Relaxed point defects in Dy2O3 (P-3m1)

Each is one defect in a periodic cell, named by the atoms that it adds and removes. Nearby atoms may have rearranged, and its site needn't be the most stable one. Unless it was free, the lattice is the bulk crystal's, which may come from another functional.

S in place of one O atom (Dy28O41S, charge +2), loosely relaxed in r2SCAN:
70
Lattice="1.8281 -9.4989 0 -7.3122 -6.3326 -5.8077 9.1403 -3.1663 -5.8077" pbc="T T T"
S 1.829 -9.569 -11.568
O 1.835 -11.195 -10.677
Dy 1.736 -13.697 -10.315
Dy 3.926 -10.53 -10.164
Dy 3.624 -16.805 -10.125
O 3.608 -14.715 -9.632
O -0.057 -8.409 -9.578
O 3.66 -8.408 -9.58
O -0.03 -14.726 -9.53
O 1.818 -13.473 -8.061
O 3.575 -10.659 -7.954
O 0.13 -10.633 -7.996
O -1.753 -13.685 -7.864
O 5.461 -13.726 -7.879
O 7.224 -10.512 -7.851
O 5.437 -7.394 -7.9
O 1.8 -7.352 -7.818
O -1.82 -7.339 -7.849
Dy 3.594 -14.679 -7.35
Dy 0.082 -14.697 -7.29
Dy -3.624 -8.482 -7.279
Dy -0.024 -8.496 -7.338
Dy 3.646 -8.482 -7.334
Dy 5.454 -5.31 -7.263
Dy -3.462 -14.773 -7.236
Dy -1.796 -11.591 -7.232
Dy 5.449 -11.644 -7.24
Dy 7.268 -8.41 -7.238
Dy 1.813 -11.6 -6.944
O -5.286 -9.6 -5.858
O -1.663 -9.494 -5.855
O 3.616 -12.79 -5.788
O 7.304 -12.68 -5.847
O 0.048 -12.641 -5.804
O -3.433 -12.515 -5.792
O 1.839 -9.492 -5.819
O 5.338 -9.477 -5.778
O 7.101 -6.428 -5.788
O -3.649 -6.328 -5.779
O 3.612 -6.334 -5.816
O 0.035 -6.197 -5.839
O 8.913 -9.309 -5.717
Dy 1.851 -7.378 -4.687
Dy -1.799 -13.657 -4.36
Dy -3.619 -10.575 -4.381
Dy 5.431 -7.38 -4.375
Dy -1.753 -7.343 -4.376
Dy 7.042 -4.2 -4.383
Dy 0.014 -10.502 -4.304
Dy 3.685 -10.478 -4.304
Dy 7.277 -10.472 -4.345
Dy 0.052 -4.307 -4.29
Dy 3.542 -4.277 -4.326
O 1.865 -11.633 -3.823
O 5.48 -11.635 -3.784
O -1.775 -11.574 -3.717
O -3.509 -8.474 -3.745
O 0.107 -8.335 -3.674
O -1.814 -5.26 -3.747
O 5.365 -5.295 -3.727
O 3.52 -8.35 -3.636
O 1.825 -5.504 -3.57
O 0.013 -10.579 -2.056
O 3.707 -10.561 -2.068
O 3.658 -4.235 -2.07
O 0.038 -4.273 -2.003
Dy 0.046 -2.183 -1.552
Dy -0.191 -8.464 -1.459
Dy 1.9 -5.298 -1.313
O 1.814 -7.646 -0.986

S in place of one O atom (Dy28O41S, charge +4), loosely relaxed in r2SCAN:
70
Lattice="1.8281 -9.4989 0 -7.3122 -6.3326 -5.8077 9.1403 -3.1663 -5.8077" pbc="T T T"
Dy 3.433 -16.995 -10.99
Dy 1.806 -13.694 -10.168
Dy 3.64 -10.552 -10.129
Dy 0.034 -10.539 -10.142
O 0.055 -8.388 -9.598
O 1.845 -11.604 -9.513
O 0.071 -14.776 -9.448
O 3.692 -15.323 -9.347
O 3.175 -8.094 -9.313
S 2.283 -7.083 -8.416
O 5.371 -13.733 -7.887
O 7.253 -10.549 -7.948
O 3.725 -10.411 -7.892
O 5.466 -7.474 -7.895
O -1.769 -13.739 -7.804
O 1.976 -13.659 -7.815
O 0.024 -10.52 -7.82
O -1.856 -7.348 -7.719
Dy 5.486 -11.621 -7.277
Dy 1.883 -11.499 -7.264
Dy 7.345 -8.454 -7.282
Dy -0.009 -8.429 -7.254
Dy 5.368 -5.336 -7.27
Dy 0.13 -14.712 -7.227
Dy -1.791 -11.611 -7.208
Dy -3.621 -8.503 -7.204
Dy 3.912 -8.532 -6.78
Dy 3.676 -14.494 -6.743
O 1.86 -9.222 -5.958
O 7.271 -12.685 -5.854
O 0.189 -6.403 -5.927
O -3.737 -12.728 -5.814
O -0.026 -12.652 -5.752
O 3.704 -12.513 -5.784
O -1.865 -9.547 -5.796
O 9.033 -9.436 -5.845
O 9.1 -3.283 -5.825
O -5.519 -9.775 -5.675
O 5.573 -9.515 -5.74
O 7.404 -6.412 -5.725
O 3.769 -6.308 -5.717
O -3.955 -6.221 -5.603
Dy -1.852 -13.734 -4.368
Dy -3.703 -10.614 -4.369
Dy -0.096 -10.605 -4.382
Dy -1.889 -7.422 -4.388
Dy 7.328 -10.519 -4.306
Dy 1.8 -7.422 -4.319
Dy 3.792 -4.22 -4.285
Dy -0.072 -4.133 -4.313
Dy 3.724 -10.628 -4.225
Dy 5.588 -7.349 -4.247
O 1.833 -5.238 -3.885
O -1.904 -11.646 -3.755
O 1.807 -11.522 -3.779
O -3.704 -8.495 -3.805
O -0.044 -8.474 -3.793
O 3.692 -8.463 -3.787
O -1.825 -5.3 -3.847
O 5.556 -11.623 -3.66
O 5.567 -5.269 -3.67
O -0.093 -10.648 -2.092
O -0.019 -4.183 -2.118
O 3.668 -10.639 -1.978
O 3.675 -4.25 -2.042
O 1.754 -7.438 -1.887
Dy -0.179 -8.564 -1.594
Dy 1.816 -5.212 -1.562
Dy 3.74 -8.49 -1.504
Dy -0.077 -2.098 -1.438

S in place of one O atom (Dy28O41S, charge -2), loosely relaxed in r2SCAN:
70
Lattice="1.8281 -9.4989 0 -7.3122 -6.3326 -5.8077 9.1403 -3.1663 -5.8077" pbc="T T T"
Dy 1.848 -13.671 -10.188
Dy 3.66 -16.789 -10.055
Dy 3.741 -10.585 -10.063
Dy 0.004 -10.534 -10.046
O 0.048 -14.763 -9.58
O 3.681 -14.696 -9.523
O 1.848 -11.587 -9.462
O 3.648 -8.432 -9.452
O 0.033 -8.417 -9.447
O 1.875 -13.7 -7.856
O 5.55 -13.732 -7.864
O 7.288 -10.529 -7.902
O -1.82 -7.385 -7.858
O -1.681 -13.79 -7.848
O -0.048 -10.567 -7.765
O 3.698 -10.558 -7.785
O 5.496 -7.39 -7.826
O 1.832 -7.34 -7.751
Dy 0.092 -14.784 -7.263
Dy -1.969 -11.671 -7.308
Dy -3.674 -8.367 -7.261
Dy 3.708 -14.703 -7.209
Dy 1.825 -11.594 -7.217
Dy 5.523 -11.634 -7.19
Dy 7.314 -8.452 -7.211
Dy -0.005 -8.443 -7.186
Dy 3.669 -8.437 -7.186
Dy 5.528 -5.287 -7.244
O 3.714 -12.685 -5.858
O 7.393 -12.653 -5.853
O 1.812 -9.544 -5.86
S -5.43 -15.801 -5.835
O -3.688 -12.685 -5.814
O 0.012 -12.732 -5.792
O -1.901 -9.483 -5.789
O 5.584 -9.542 -5.826
O 9.164 -9.503 -5.772
O -5.507 -9.412 -5.769
O -0.068 -6.3 -5.799
O 3.71 -6.291 -5.814
O 7.359 -6.322 -5.816
O -3.624 -6.378 -5.721
Dy -1.852 -13.762 -4.372
Dy 3.707 -10.653 -4.406
Dy -0.004 -10.593 -4.435
Dy -3.618 -10.538 -4.389
Dy 7.354 -10.544 -4.355
Dy -1.848 -7.381 -4.39
Dy 1.901 -7.354 -4.366
Dy -0.089 -4.266 -4.383
Dy 5.452 -7.339 -4.312
Dy 3.653 -4.348 -4.281
O 3.683 -8.566 -3.946
O -0.02 -8.475 -3.876
O 1.84 -11.652 -3.836
O -1.832 -11.646 -3.795
O 5.551 -11.647 -3.795
O 1.724 -5.227 -3.849
O 5.568 -5.225 -3.754
O -3.617 -8.484 -3.68
O -1.88 -5.287 -3.711
O 0.017 -10.612 -2.171
O 3.667 -10.537 -2.166
O 1.676 -7.466 -2.161
O 0.014 -4.29 -2.074
O 3.607 -4.093 -2.008
Dy 3.664 -8.267 -1.678
Dy -0.106 -8.49 -1.578
Dy 1.907 -5.386 -1.55
Dy 0.048 -2.195 -1.563

S in place of one O atom (Dy28O41S, charge +1, atomic moments summing to 0.8 μB), loosely relaxed in r2SCAN:
70
Lattice="1.8281 -9.4989 0 -7.3122 -6.3326 -5.8077 9.1403 -3.1663 -5.8077" pbc="T T T"
Dy 1.828 -13.663 -10.182
Dy 3.633 -16.753 -10.058
Dy -0.112 -10.575 -10.061
Dy 3.745 -10.596 -10.057
O 0.037 -14.765 -9.569
O 3.659 -14.68 -9.525
O 1.813 -11.556 -9.515
O 0.006 -8.43 -9.504
O 3.619 -8.438 -9.515
O -1.772 -13.689 -7.903
O 1.834 -13.67 -7.862
O 5.517 -13.714 -7.86
O 7.262 -10.509 -7.905
O -1.847 -7.372 -7.857
O 5.455 -7.369 -7.864
O 3.675 -10.553 -7.8
O -0.042 -10.54 -7.81
O 1.81 -7.331 -7.803
Dy 0.033 -14.75 -7.268
Dy -3.677 -8.443 -7.266
Dy 7.272 -8.434 -7.258
Dy 5.501 -5.26 -7.254
Dy 3.672 -14.707 -7.228
Dy -1.868 -11.596 -7.223
Dy 1.808 -11.578 -7.222
Dy 5.501 -11.621 -7.214
Dy -0.023 -8.415 -7.225
Dy 3.64 -8.417 -7.229
O -0.02 -12.667 -5.818
O 3.687 -12.689 -5.813
O -3.652 -12.646 -5.811
O 7.33 -12.646 -5.82
O -5.508 -9.488 -5.817
O -1.877 -9.492 -5.822
O 1.823 -9.492 -5.81
O 5.526 -9.486 -5.804
O 9.166 -9.497 -5.808
O -3.683 -6.331 -5.804
O -0.046 -6.291 -5.813
O 3.667 -6.316 -5.808
O 7.304 -6.333 -5.817
Dy -1.854 -13.715 -4.374
Dy 0.005 -10.561 -4.397
Dy 3.668 -10.568 -4.399
Dy -3.624 -10.543 -4.368
Dy 7.323 -10.54 -4.36
Dy -1.85 -7.356 -4.409
Dy 1.84 -7.4 -4.404
Dy 5.516 -7.389 -4.4
Dy -0.024 -4.274 -4.396
Dy 3.615 -4.231 -4.359
O -1.809 -11.608 -3.759
O 1.834 -11.65 -3.82
O 5.493 -11.609 -3.769
O -0.026 -8.425 -3.824
O 3.689 -8.443 -3.816
O -1.871 -5.263 -3.763
O 1.814 -5.31 -3.765
O -3.612 -8.468 -3.719
O 5.422 -5.293 -3.727
O 3.639 -10.553 -2.12
O 0.028 -10.539 -2.109
O 1.839 -7.425 -2.111
O -0.009 -4.3 -2.099
O 3.614 -4.217 -2.06
Dy -0.096 -8.38 -1.568
Dy 3.763 -8.407 -1.564
Dy 0.011 -2.229 -1.565
Dy 1.821 -5.318 -1.445
S 1.824 -9.491 -0.004

S in place of one O atom (Dy28O41S, charge +3, atomic moments summing to 0.8 μB), loosely relaxed in r2SCAN:
70
Lattice="1.8281 -9.4989 0 -7.3122 -6.3326 -5.8077 9.1403 -3.1663 -5.8077" pbc="T T T"
S 1.826 -9.544 -11.577
O 1.817 -11.1 -10.701
Dy 1.731 -13.708 -10.312
Dy 3.961 -10.57 -10.192
Dy 3.596 -16.744 -10.109
O 3.619 -8.433 -9.653
O 3.617 -14.684 -9.621
O -0.047 -8.411 -9.602
O -0.032 -14.737 -9.547
O 1.818 -13.476 -8.067
O 3.567 -10.668 -7.989
O 0.13 -10.633 -8.013
O -1.736 -13.68 -7.866
O 5.472 -13.732 -7.877
O 7.196 -10.496 -7.85
O 5.401 -7.406 -7.92
O -1.809 -7.346 -7.861
O 1.8 -7.344 -7.834
Dy 3.62 -8.502 -7.351
Dy 0.095 -14.701 -7.3
Dy 3.6 -14.673 -7.336
Dy -3.609 -8.477 -7.28
Dy -0.017 -8.5 -7.341
Dy -3.425 -14.774 -7.232
Dy -1.782 -11.586 -7.234
Dy 5.433 -11.647 -7.241
Dy 7.246 -8.408 -7.25
Dy 5.447 -5.318 -7.248
Dy 1.807 -11.605 -6.954
O -5.338 -9.583 -5.853
O -1.645 -9.498 -5.851
O 3.613 -12.784 -5.792
O 7.287 -12.662 -5.84
O 0.045 -12.637 -5.803
O -3.447 -12.509 -5.784
O 1.837 -9.493 -5.819
O 5.316 -9.479 -5.78
O 7.134 -6.429 -5.795
O -3.632 -6.338 -5.785
O 3.614 -6.338 -5.817
O 0.039 -6.202 -5.834
O 8.953 -9.333 -5.721
Dy 1.856 -7.376 -4.681
Dy -1.793 -13.649 -4.376
Dy -3.592 -10.578 -4.371
Dy 5.421 -7.386 -4.372
Dy -1.739 -7.34 -4.38
Dy 7.009 -4.196 -4.391
Dy 0.035 -10.483 -4.287
Dy 3.678 -10.476 -4.298
Dy 7.261 -10.483 -4.349
Dy 0.049 -4.314 -4.299
Dy 3.531 -4.273 -4.318
O 1.863 -11.642 -3.803
O 5.467 -11.63 -3.767
O -3.489 -8.487 -3.753
O -1.739 -11.566 -3.694
O -1.823 -5.254 -3.749
O 5.351 -5.298 -3.732
O 3.523 -8.352 -3.623
O 0.112 -8.327 -3.645
O 1.827 -5.507 -3.561
O 3.657 -4.231 -2.053
O 0.051 -10.555 -1.979
O 3.697 -10.56 -2.038
O 0.035 -4.305 -2.01
Dy 0.072 -2.242 -1.559
Dy -0.229 -8.419 -1.439
Dy 1.908 -5.301 -1.314
O 1.832 -7.72 -0.955

S in place of one O atom (Dy28O41S, charge -4), loosely relaxed in r2SCAN:
70
Lattice="1.8281 -9.4989 0 -7.3122 -6.3326 -5.8077 9.1403 -3.1663 -5.8077" pbc="T T T"
O 3.614 -18.91 -11.536
Dy 1.842 -13.559 -10.24
Dy 3.609 -16.851 -10.145
Dy 3.77 -10.518 -10.088
Dy 0.026 -10.449 -10.051
O 3.613 -14.718 -9.586
O 1.808 -11.487 -9.505
O 3.528 -8.4 -9.47
O -0.057 -8.355 -9.442
O 1.826 -13.611 -7.996
O 5.537 -13.693 -7.944
O 3.713 -10.876 -7.857
O -1.731 -13.722 -7.817
O -2.001 -7.317 -7.817
O -0.097 -10.52 -7.699
O 5.6 -7.305 -7.684
Dy 5.737 -11.532 -7.441
S 1.906 -7.43 -7.367
Dy 0.072 -14.693 -7.312
Dy -2.091 -11.623 -7.268
Dy 7.328 -8.623 -7.301
Dy 3.652 -14.422 -7.239
Dy 1.757 -11.547 -7.222
Dy 4.088 -8.819 -7.232
Dy -3.809 -8.439 -7.204
Dy 5.501 -5.228 -7.219
Dy -0.375 -8.504 -7.03
O -2.151 -9.62 -6
O -3.851 -12.781 -5.881
O 5.741 -9.781 -5.931
O 9.242 -9.676 -5.863
O 0.126 -12.658 -5.787
O 7.383 -12.617 -5.821
O -0.354 -6.001 -5.843
O 3.617 -12.774 -5.705
O 2.1 -9.941 -5.717
O -5.601 -9.244 -5.703
O -3.715 -6.253 -5.713
O 3.941 -6.066 -5.674
O 7.333 -6.029 -5.714
O -0.006 -8.496 -4.72
Dy 2.049 -7.494 -4.548
Dy 0.053 -10.668 -4.417
Dy -3.656 -10.603 -4.428
Dy -1.874 -7.23 -4.418
Dy -0.042 -4.222 -4.383
Dy 3.642 -10.74 -4.334
Dy 7.24 -10.55 -4.308
Dy 5.454 -7.138 -4.265
Dy -3.694 -4.403 -4.222
Dy 3.562 -4.374 -4.24
O 3.887 -8.614 -4.018
O -1.845 -11.69 -3.854
O -3.545 -8.559 -3.895
O 7.343 -8.384 -3.907
O 1.642 -5.433 -3.894
O 5.506 -11.695 -3.691
O -1.77 -5.183 -3.669
O 1.811 -11.683 -3.615
O 5.546 -5.052 -3.615
O 1.644 -7.774 -2.357
O -1.451 -7.52 -2.281
O -0.014 -10.491 -2.174
O 3.581 -10.49 -2.054
O 3.353 -4.166 -1.974
O 0.032 -4.27 -1.883
Dy 1.805 -5.628 -1.661
Dy 3.653 -8.319 -1.61
Dy -0.025 -2.121 -1.392
Dy 0.051 -8.556 -1.173

S in place of one O atom (Dy28O41S, charge -3, atomic moments summing to 0.7 μB), loosely relaxed in r2SCAN:
70
Lattice="1.8281 -9.4989 0 -7.3122 -6.3326 -5.8077 9.1403 -3.1663 -5.8077" pbc="T T T"
O 3.633 -18.912 -11.562
Dy 1.836 -13.573 -10.228
Dy 3.606 -16.854 -10.134
Dy 0.011 -10.472 -10.061
Dy 3.772 -10.524 -10.099
O 0.027 -14.726 -9.687
O 3.603 -14.724 -9.564
O 1.812 -11.489 -9.525
O 3.53 -8.407 -9.487
O -0.059 -8.374 -9.447
O 1.789 -13.602 -7.984
O -1.786 -13.72 -7.855
O 5.522 -13.684 -7.924
O 3.709 -10.871 -7.869
O -2.004 -7.323 -7.805
O -0.092 -10.523 -7.724
O 5.601 -7.302 -7.699
Dy 5.728 -11.522 -7.439
S 1.902 -7.427 -7.375
Dy 0.035 -14.69 -7.283
Dy 4.085 -8.809 -7.26
Dy 7.327 -8.614 -7.314
Dy 3.62 -14.418 -7.248
Dy -2.019 -11.621 -7.242
Dy 1.765 -11.539 -7.225
Dy -3.801 -8.485 -7.214
Dy 5.493 -5.229 -7.231
Dy -0.375 -8.507 -7.041
O -2.137 -9.643 -6
O -3.852 -12.762 -5.875
O 5.716 -9.741 -5.909
O 0.069 -12.642 -5.797
O 7.38 -12.62 -5.806
O 9.231 -9.66 -5.85
O -0.322 -5.984 -5.846
O 3.62 -12.764 -5.7
O 2.095 -9.92 -5.715
O -5.573 -9.312 -5.727
O -3.715 -6.229 -5.732
O 3.955 -6.09 -5.666
O 7.335 -6.071 -5.719
O -0.015 -8.491 -4.709
Dy 1.989 -7.509 -4.559
Dy 0.045 -10.672 -4.406
Dy -3.667 -10.606 -4.412
Dy -1.886 -7.218 -4.418
Dy -0.01 -4.232 -4.377
Dy 3.641 -10.705 -4.334
Dy 7.251 -10.546 -4.305
Dy 5.485 -7.19 -4.311
Dy 3.595 -4.329 -4.298
Dy -3.686 -4.388 -4.217
O -3.543 -8.556 -3.9
O 3.829 -8.562 -3.945
O 1.716 -5.432 -3.871
O -1.85 -11.679 -3.829
O 5.502 -11.684 -3.698
O -1.76 -5.171 -3.682
O 1.816 -11.681 -3.625
O 5.532 -5.122 -3.615
O 1.676 -7.701 -2.321
O -1.453 -7.519 -2.279
O -0.006 -10.484 -2.164
O 3.59 -10.513 -2.042
O 3.424 -4.218 -2.034
O 0.04 -4.27 -1.914
Dy 1.796 -5.576 -1.615
Dy 3.642 -8.372 -1.549
Dy -0.03 -2.128 -1.397
Dy 0.059 -8.543 -1.178

S in place of one O atom (Dy28O41S, charge -1, atomic moments summing to 0.7 μB), loosely relaxed in r2SCAN:
70
Lattice="1.8281 -9.4989 0 -7.3122 -6.3326 -5.8077 9.1403 -3.1663 -5.8077" pbc="T T T"
O 3.646 -18.913 -11.574
Dy 1.825 -13.609 -10.206
Dy 3.64 -16.866 -10.126
Dy -0.003 -10.493 -10.079
Dy 3.731 -10.545 -10.145
O 0.025 -14.751 -9.638
O 1.82 -11.502 -9.56
O 3.603 -14.735 -9.538
O -0.042 -8.387 -9.465
O 3.599 -8.44 -9.48
O 1.743 -13.588 -7.963
O -1.895 -13.697 -7.89
O 5.502 -13.671 -7.882
O 3.73 -10.805 -7.901
O -0.058 -10.519 -7.756
O -2.012 -7.339 -7.798
O 5.589 -7.321 -7.764
Dy 5.716 -11.543 -7.393
S 1.89 -7.414 -7.386
Dy -0.026 -14.69 -7.273
Dy -3.783 -8.563 -7.252
Dy 7.343 -8.569 -7.295
Dy 3.574 -14.414 -7.247
Dy -1.907 -11.617 -7.209
Dy 1.801 -11.522 -7.235
Dy 4.051 -8.768 -7.245
Dy 5.486 -5.241 -7.242
Dy -0.369 -8.51 -7.067
O -2.12 -9.639 -5.987
O -3.82 -12.753 -5.853
O 5.698 -9.685 -5.891
O -0.32 -5.964 -5.851
O -0.047 -12.628 -5.798
O 7.389 -12.615 -5.81
O 9.22 -9.618 -5.839
O -5.529 -9.422 -5.762
O 7.345 -6.16 -5.757
O 3.6 -12.736 -5.715
O 2.111 -9.885 -5.726
O -3.724 -6.219 -5.739
O 3.971 -6.157 -5.651
O -0.014 -8.481 -4.682
Dy 1.952 -7.507 -4.565
Dy 0.035 -10.665 -4.396
Dy -3.684 -10.576 -4.39
Dy 5.524 -7.26 -4.351
Dy -1.859 -7.241 -4.441
Dy 0.003 -4.262 -4.357
Dy 3.635 -4.298 -4.358
Dy -1.851 -13.792 -4.274
Dy 3.631 -10.681 -4.326
Dy 7.266 -10.552 -4.299
O -3.558 -8.494 -3.862
O 3.774 -8.507 -3.874
O -1.864 -11.633 -3.792
O 1.795 -5.432 -3.844
O 5.496 -11.69 -3.718
O -1.81 -5.203 -3.686
O 1.804 -11.687 -3.647
O 5.522 -5.196 -3.629
O 1.763 -7.586 -2.261
O -1.507 -7.488 -2.258
O 0.001 -10.465 -2.15
O 3.51 -4.329 -2.095
O 3.597 -10.564 -2.024
O 0.032 -4.271 -1.971
Dy 3.64 -8.468 -1.475
Dy 1.773 -5.487 -1.533
Dy -0.051 -2.141 -1.413
Dy 0.075 -8.502 -1.209

S in place of one O atom (Dy54O80S), relaxed in r2SCAN:
135
Lattice="10.9683 0 -5.8077 -5.4842 9.4989 -5.8077 5.4842 9.4989 5.8077" pbc="T T T"
O 5.483 7.39 -9.469
O 3.656 10.557 -9.47
O 7.311 10.556 -9.47
O 3.624 8.432 -7.786
O 7.339 8.426 -7.786
O 5.487 11.645 -7.787
Dy 7.306 4.236 -7.249
Dy 1.784 7.374 -7.221
Dy 5.479 7.381 -7.208
Dy 9.175 7.359 -7.222
Dy 0.013 10.556 -7.249
Dy 3.65 10.565 -7.208
Dy 7.321 10.557 -7.208
Dy 9.134 13.711 -7.248
Dy 5.492 13.768 -7.221
O 5.485 3.159 -5.798
O 9.146 3.168 -5.797
O -0.002 6.343 -5.817
O 3.654 6.321 -5.791
O 7.319 6.311 -5.786
O -1.834 9.502 -5.799
O 1.803 9.508 -5.785
O 5.484 9.501 -5.785
O 9.153 9.506 -5.79
O 3.645 12.674 -5.79
O 7.33 12.684 -5.785
O 10.975 12.67 -5.798
O 9.144 15.833 -5.798
Dy 7.337 2.101 -4.352
Dy 1.832 5.274 -4.365
Dy 5.492 5.271 -4.353
Dy 9.131 5.284 -4.356
Dy 3.658 8.438 -4.356
Dy 7.318 8.45 -4.355
Dy 0.009 8.451 -4.356
Dy 10.97 8.451 -4.366
Dy -1.852 11.595 -4.351
Dy 1.817 11.608 -4.353
Dy 5.477 11.612 -4.355
Dy 9.143 11.621 -4.352
Dy 3.65 14.775 -4.366
Dy 7.314 14.765 -4.355
Dy 10.966 14.807 -4.353
Dy 10.968 2.185 -4.242
Dy -3.596 8.411 -4.24
Dy 9.079 17.91 -4.24
O 5.507 1.05 -3.759
O 0.001 4.224 -3.779
O 3.659 4.229 -3.758
O 1.829 7.387 -3.757
O 5.49 7.387 -3.754
O 9.142 7.392 -3.755
O 12.793 7.389 -3.778
O 3.651 10.551 -3.754
O 7.311 10.562 -3.753
O 10.962 10.556 -3.757
O -1.845 13.706 -3.758
O 1.832 13.716 -3.758
O 5.481 13.722 -3.755
O 12.789 13.745 -3.758
O 3.658 16.885 -3.777
O 7.317 4.211 -3.742
O 10.972 4.279 -3.714
O -1.784 7.358 -3.718
O -0.014 10.558 -3.742
O 9.149 13.732 -3.74
O 7.263 16.864 -3.716
O 3.705 2.136 -2.092
O -1.821 5.256 -2.051
O 1.818 5.269 -2.067
O 5.486 5.279 -2.052
O 0.006 8.445 -2.051
O 3.656 8.438 -2.054
O 7.317 8.449 -2.053
O 10.982 8.443 -2.065
O 1.826 11.608 -2.053
O 5.477 11.613 -2.053
O 9.139 11.614 -2.051
O 12.752 11.642 -2.09
O -0.005 14.722 -2.093
O 3.651 14.789 -2.065
O 7.31 2.115 -2.03
O 9.136 5.284 -2.049
O 12.813 5.295 -2.049
O -1.826 11.611 -2.03
O 7.308 14.772 -2.049
O 10.967 14.776 -2.029
O 5.461 17.95 -2.049
Dy 1.889 1.091 -1.567
Dy 14.563 10.589 -1.568
Dy 0 16.816 -1.565
Dy 0.002 4.193 -1.455
Dy 3.654 4.235 -1.452
Dy 1.824 7.379 -1.455
Dy 5.49 7.388 -1.452
Dy 9.151 7.393 -1.454
Dy 12.82 7.405 -1.456
Dy 10.959 10.549 -1.452
Dy 3.65 10.551 -1.452
Dy 7.31 10.563 -1.452
Dy 1.837 13.716 -1.451
Dy 5.476 13.729 -1.454
Dy 3.631 16.9 -1.456
Dy 7.317 4.226 -1.442
Dy -0.002 10.549 -1.442
Dy 9.135 13.727 -1.442
S -0.001 0.001 0
O 1.824 3.168 -0.009
O 5.475 3.172 0.01
O -0.008 6.331 -0.01
O 3.637 6.317 -0.022
O 7.323 6.326 -0.017
O 10.977 6.33 -0.009
O 1.815 9.494 -0.018
O 5.484 9.499 -0.022
O 9.165 9.492 -0.023
O 12.802 9.5 -0.009
O 3.648 12.689 -0.022
O 7.314 12.679 -0.017
O 1.821 15.834 -0.01
Dy 5.476 5.232 1.414
Dy 1.834 5.289 1.441
Dy 3.646 8.443 1.401
Dy 7.318 8.435 1.401
Dy 10.954 8.444 1.441
Dy 1.792 11.641 1.414
Dy 5.489 11.618 1.401
Dy 9.184 11.627 1.414
Dy 3.662 14.765 1.442
O 5.481 7.355 1.98
O 3.628 10.574 1.979
O 7.343 10.568 1.979
O 3.656 8.444 3.663
O 7.312 8.443 3.663
O 5.485 11.61 3.662
